Relaxed structures from a DFT study of a single Cu adatom on Cu(100) with Ag in a quarter of its top layer

They can include metastable forms and reference structures, such as a clean host or a free molecule. Learned potentials proposed many of the starting structures, and made any amorphous part.

A clean slab (Ag4Cu76), relaxed in r2SCAN+rVV10 with the first 32 atoms held:
80
Lattice="10.0709 0 0 0 10.0709 0 0 0 22.6" pbc="T T F"
Cu 0 0 2
Cu 2.518 0 2
Cu 5.035 0 2
Cu 7.553 0 2
Cu 0 2.518 2
Cu 2.518 2.518 2
Cu 5.035 2.518 2
Cu 7.553 2.518 2
Cu 0 5.035 2
Cu 2.518 5.035 2
Cu 5.035 5.035 2
Cu 7.553 5.035 2
Cu 0 7.553 2
Cu 2.518 7.553 2
Cu 5.035 7.553 2
Cu 7.553 7.553 2
Cu 1.259 1.259 3.78
Cu 3.776 1.259 3.78
Cu 6.294 1.259 3.78
Cu 8.812 1.259 3.78
Cu 1.259 3.776 3.78
Cu 3.776 3.776 3.78
Cu 6.294 3.776 3.78
Cu 8.812 3.776 3.78
Cu 1.259 6.294 3.78
Cu 3.776 6.294 3.78
Cu 6.294 6.294 3.78
Cu 8.812 6.294 3.78
Cu 1.259 8.812 3.78
Cu 3.776 8.812 3.78
Cu 6.294 8.812 3.78
Cu 8.812 8.812 3.78
Cu 0 0 5.567
Cu 2.518 0 5.568
Cu 5.035 0 5.567
Cu 7.553 0 5.568
Cu 0 2.518 5.568
Cu 2.518 2.518 5.566
Cu 5.035 2.518 5.568
Cu 7.553 2.518 5.566
Cu 0 5.035 5.567
Cu 2.518 5.035 5.568
Cu 5.035 5.035 5.567
Cu 7.553 5.035 5.568
Cu 0 7.553 5.568
Cu 2.518 7.553 5.566
Cu 5.035 7.553 5.568
Cu 7.553 7.553 5.566
Cu 1.257 1.257 7.353
Cu 3.779 1.257 7.353
Cu 6.292 1.257 7.353
Cu 8.814 1.257 7.353
Cu 1.257 3.779 7.353
Cu 3.779 3.779 7.353
Cu 6.292 3.779 7.353
Cu 8.814 3.779 7.353
Cu 1.257 6.292 7.353
Cu 3.779 6.292 7.353
Cu 6.292 6.292 7.353
Cu 8.814 6.292 7.353
Cu 1.257 8.814 7.353
Cu 3.779 8.814 7.353
Cu 6.292 8.814 7.353
Cu 8.814 8.814 7.353
Cu 2.518 0 9.076
Cu 7.553 0 9.076
Cu 0 2.518 9.076
Cu 2.518 2.518 9.087
Cu 5.035 2.518 9.076
Cu 7.553 2.518 9.087
Cu 2.518 5.035 9.076
Cu 7.553 5.035 9.076
Cu 0 7.553 9.076
Cu 2.518 7.553 9.087
Cu 5.035 7.553 9.076
Cu 7.553 7.553 9.087
Ag 0 0 9.436
Ag 5.035 0 9.436
Ag 0 5.035 9.436
Ag 5.035 5.035 9.436

A clean slab (Ag4Cu76), relaxed in PBEsol with the first 32 atoms held:
80
Lattice="10.08 0 0 0 10.08 0 0 0 22.6203" pbc="T T F"
Cu 0 0 2.002
Cu 2.52 0 2.002
Cu 5.04 0 2.002
Cu 7.56 0 2.002
Cu 0 2.52 2.002
Cu 2.52 2.52 2.002
Cu 5.04 2.52 2.002
Cu 7.56 2.52 2.002
Cu 0 5.04 2.002
Cu 2.52 5.04 2.002
Cu 5.04 5.04 2.002
Cu 7.56 5.04 2.002
Cu 0 7.56 2.002
Cu 2.52 7.56 2.002
Cu 5.04 7.56 2.002
Cu 7.56 7.56 2.002
Cu 1.26 1.26 3.784
Cu 3.78 1.26 3.784
Cu 6.3 1.26 3.784
Cu 8.82 1.26 3.784
Cu 1.26 3.78 3.784
Cu 3.78 3.78 3.784
Cu 6.3 3.78 3.784
Cu 8.82 3.78 3.784
Cu 1.26 6.3 3.784
Cu 3.78 6.3 3.784
Cu 6.3 6.3 3.784
Cu 8.82 6.3 3.784
Cu 1.26 8.82 3.784
Cu 3.78 8.82 3.784
Cu 6.3 8.82 3.784
Cu 8.82 8.82 3.784
Cu 0 0 5.569
Cu 2.52 0 5.57
Cu 5.04 0 5.569
Cu 7.56 0 5.57
Cu 0 2.52 5.57
Cu 2.52 2.52 5.569
Cu 5.04 2.52 5.57
Cu 7.56 2.52 5.569
Cu 0 5.04 5.569
Cu 2.52 5.04 5.57
Cu 5.04 5.04 5.569
Cu 7.56 5.04 5.57
Cu 0 7.56 5.57
Cu 2.52 7.56 5.569
Cu 5.04 7.56 5.57
Cu 7.56 7.56 5.569
Cu 1.258 1.258 7.356
Cu 3.782 1.258 7.356
Cu 6.298 1.258 7.356
Cu 8.822 1.258 7.356
Cu 1.258 3.782 7.356
Cu 3.782 3.782 7.356
Cu 6.298 3.782 7.356
Cu 8.822 3.782 7.356
Cu 1.258 6.298 7.356
Cu 3.782 6.298 7.356
Cu 6.298 6.298 7.356
Cu 8.822 6.298 7.356
Cu 1.258 8.822 7.356
Cu 3.782 8.822 7.356
Cu 6.298 8.822 7.356
Cu 8.822 8.822 7.356
Cu 2.52 0 9.078
Cu 7.56 0 9.078
Cu 0 2.52 9.078
Cu 2.52 2.52 9.086
Cu 5.04 2.52 9.078
Cu 7.56 2.52 9.086
Cu 2.52 5.04 9.078
Cu 7.56 5.04 9.078
Cu 0 7.56 9.078
Cu 2.52 7.56 9.086
Cu 5.04 7.56 9.078
Cu 7.56 7.56 9.086
Ag 0 0 9.409
Ag 5.04 0 9.409
Ag 0 5.04 9.409
Ag 5.04 5.04 9.409

A clean slab (Ag4Cu76), relaxed in RPBE with the first 32 atoms held:
80
Lattice="10.3891 0 0 0 10.3891 0 0 0 23.3142" pbc="T T F"
Cu 0 0 2.063
Cu 2.597 0 2.063
Cu 5.194 0 2.063
Cu 7.792 0 2.063
Cu 0 2.597 2.063
Cu 2.597 2.597 2.063
Cu 5.194 2.597 2.063
Cu 7.792 2.597 2.063
Cu 0 5.194 2.063
Cu 2.597 5.194 2.063
Cu 5.194 5.194 2.063
Cu 7.792 5.194 2.063
Cu 0 7.792 2.063
Cu 2.597 7.792 2.063
Cu 5.194 7.792 2.063
Cu 7.792 7.792 2.063
Cu 1.299 1.299 3.9
Cu 3.896 1.299 3.9
Cu 6.493 1.299 3.9
Cu 9.09 1.299 3.9
Cu 1.299 3.896 3.9
Cu 3.896 3.896 3.9
Cu 6.493 3.896 3.9
Cu 9.09 3.896 3.9
Cu 1.299 6.493 3.9
Cu 3.896 6.493 3.9
Cu 6.493 6.493 3.9
Cu 9.09 6.493 3.9
Cu 1.299 9.09 3.9
Cu 3.896 9.09 3.9
Cu 6.493 9.09 3.9
Cu 9.09 9.09 3.9
Cu 0 0 5.74
Cu 2.597 0 5.741
Cu 5.194 0 5.74
Cu 7.792 0 5.741
Cu 0 2.597 5.741
Cu 2.597 2.597 5.737
Cu 5.194 2.597 5.741
Cu 7.792 2.597 5.737
Cu 0 5.194 5.74
Cu 2.597 5.194 5.741
Cu 5.194 5.194 5.74
Cu 7.792 5.194 5.741
Cu 0 7.792 5.741
Cu 2.597 7.792 5.737
Cu 5.194 7.792 5.741
Cu 7.792 7.792 5.737
Cu 1.296 1.296 7.579
Cu 3.898 1.296 7.579
Cu 6.491 1.296 7.579
Cu 9.093 1.296 7.579
Cu 1.296 3.898 7.579
Cu 3.898 3.898 7.579
Cu 6.491 3.898 7.579
Cu 9.093 3.898 7.579
Cu 1.296 6.491 7.579
Cu 3.898 6.491 7.579
Cu 6.491 6.491 7.579
Cu 9.093 6.491 7.579
Cu 1.296 9.093 7.579
Cu 3.898 9.093 7.579
Cu 6.491 9.093 7.579
Cu 9.093 9.093 7.579
Cu 2.597 0 9.345
Cu 7.792 0 9.345
Cu 0 2.597 9.345
Cu 5.194 2.597 9.345
Cu 2.597 5.194 9.345
Cu 7.792 5.194 9.345
Cu 0 7.792 9.345
Cu 5.194 7.792 9.345
Cu 2.597 2.597 9.356
Cu 7.792 2.597 9.356
Cu 2.597 7.792 9.356
Cu 7.792 7.792 9.356
Ag 0 0 9.732
Ag 5.194 0 9.732
Ag 0 5.194 9.732
Ag 5.194 5.194 9.732
